Relaxed structures: V6RhCu

One point defect at a time was put into V6RhCu: C interstitial; O interstitial. The perfect cell has 32 atoms. Its lattice was held, and the atoms relaxed.

A neutral C interstitial in V6RhCu (Pm-3), 32-atom cell, relaxed in r2SCAN:
33
Lattice="4.7118 -4.7118 4.7118 4.7118 4.7118 4.7118 -4.7118 4.7118 4.7118" pbc="T T T"
V 1.147 -0.008 2.34
V -0.042 2.287 3.547
V 2.336 -1.195 4.708
Rh 4.683 0.033 4.737
V 2.307 1.169 4.695
V 2.328 3.518 4.734
V -2.366 3.553 4.665
Rh -0.013 4.668 4.755
V 4.528 2.656 5.71
V 4.709 -2.345 5.904
V -0.039 2.326 5.885
C 5.431 1.208 6.416
V 1.207 0.007 7.021
Cu -2.305 6.933 7.029
Cu 2.356 -2.341 7.069
V 3.59 0.019 7.054
Cu 7.05 2.319 7.08
Cu 2.319 2.362 7.062
V -1.195 4.634 7.083
V 1.179 4.71 7.098
V 3.499 4.751 7.089
V 6.057 -0.308 7.235
V -0.021 7.072 8.128
V 4.709 2.299 8.188
V -0.018 2.394 8.24
Rh 0.012 0.111 9.347
V 2.378 1.173 9.38
V 7.058 1.168 9.448
V 2.367 3.501 9.417
Rh 4.688 4.659 9.397
V 2.259 5.889 9.499
V 4.724 2.309 10.578
V 3.64 4.672 11.767

A neutral C interstitial in V6RhCu (Pm-3), 32-atom cell, relaxed in PBEsol:
33
Lattice="4.6836 -4.6836 4.6836 4.6836 4.6836 4.6836 -4.6836 4.6836 4.6836" pbc="T T T"
V 1.138 -0.011 2.323
V -0.039 2.275 3.528
V -2.353 3.534 4.639
V 2.322 -1.189 4.678
Rh 4.659 0.035 4.716
V 2.294 1.158 4.668
V 2.317 3.502 4.704
Rh -0.016 4.642 4.73
V 4.488 2.642 5.675
V -0.039 2.31 5.847
V 4.685 -2.331 5.866
C 5.403 1.198 6.372
Cu 2.347 -2.326 7.027
V 1.197 0.005 6.98
V 3.571 0.031 7.015
Cu 2.3 2.348 7.02
Cu 7.005 2.302 7.035
V -1.187 4.605 7.046
V 3.482 4.718 7.043
Cu -2.288 6.888 6.985
V 1.166 4.686 7.055
V 6.018 -0.317 7.202
V 4.681 2.277 8.134
V -0.017 7.031 8.086
V -0.02 2.386 8.191
Rh 0.01 0.113 9.289
V 2.364 1.164 9.324
Rh 4.662 4.631 9.339
V 7.013 1.162 9.391
V 2.354 3.482 9.359
V 2.248 5.851 9.441
V 4.699 2.299 10.513
V 3.614 4.648 11.693

A neutral O interstitial in V6RhCu (Pm-3), 32-atom cell, relaxed in r2SCAN:
{"group": "R3", "cell": {"a": 13.327, "c": 8.161}, "sites": [["Cu", "3a", 0, 0, 0.9865], ["Cu", "9b", 0.1672, 0.8317, 0.3377], ["O", "3a", 0, 0, 0.2436], ["Rh", "3a", 0, 0, 0.5076], ["Rh", "9b", 0.002, 0.5017, 0.5], ["V", "9b", 0.0004, 0.8753, 0.7502], ["V", "9b", 0.0015, 0.6256, 0.2522], ["V", "9b", 0.0019, 0.1374, 0.2519], ["V", "9b", 0.0409, 0.3334, 0.0865], ["V", "9b", 0.0414, 0.2092, 0.5836], ["V", "9b", 0.0435, 0.8286, 0.0816], ["V", "9b", 0.1624, 0.7096, 0.0885], ["V", "9b", 0.1666, 0.4581, 0.5858]]}

A neutral O interstitial in V6RhCu (Pm-3), 32-atom cell, relaxed in PBEsol:
{"group": "R3", "cell": {"a": 13.247, "c": 8.112}, "sites": [["Cu", "3a", 0, 0, 0.9874], ["Cu", "9b", 0.1671, 0.8319, 0.3375], ["O", "3a", 0, 0, 0.2461], ["Rh", "3a", 0, 0, 0.5065], ["Rh", "9b", 0.0023, 0.5019, 0.4998], ["V", "9b", 0.0001, 0.8753, 0.7505], ["V", "9b", 0.0002, 0.3745, 0.7528], ["V", "9b", 0.0012, 0.1375, 0.2517], ["V", "9b", 0.0013, 0.6254, 0.2519], ["V", "9b", 0.0415, 0.2089, 0.5842], ["V", "9b", 0.0431, 0.8287, 0.0815], ["V", "9b", 0.1628, 0.7099, 0.0882], ["V", "9b", 0.1667, 0.4582, 0.5859]]}
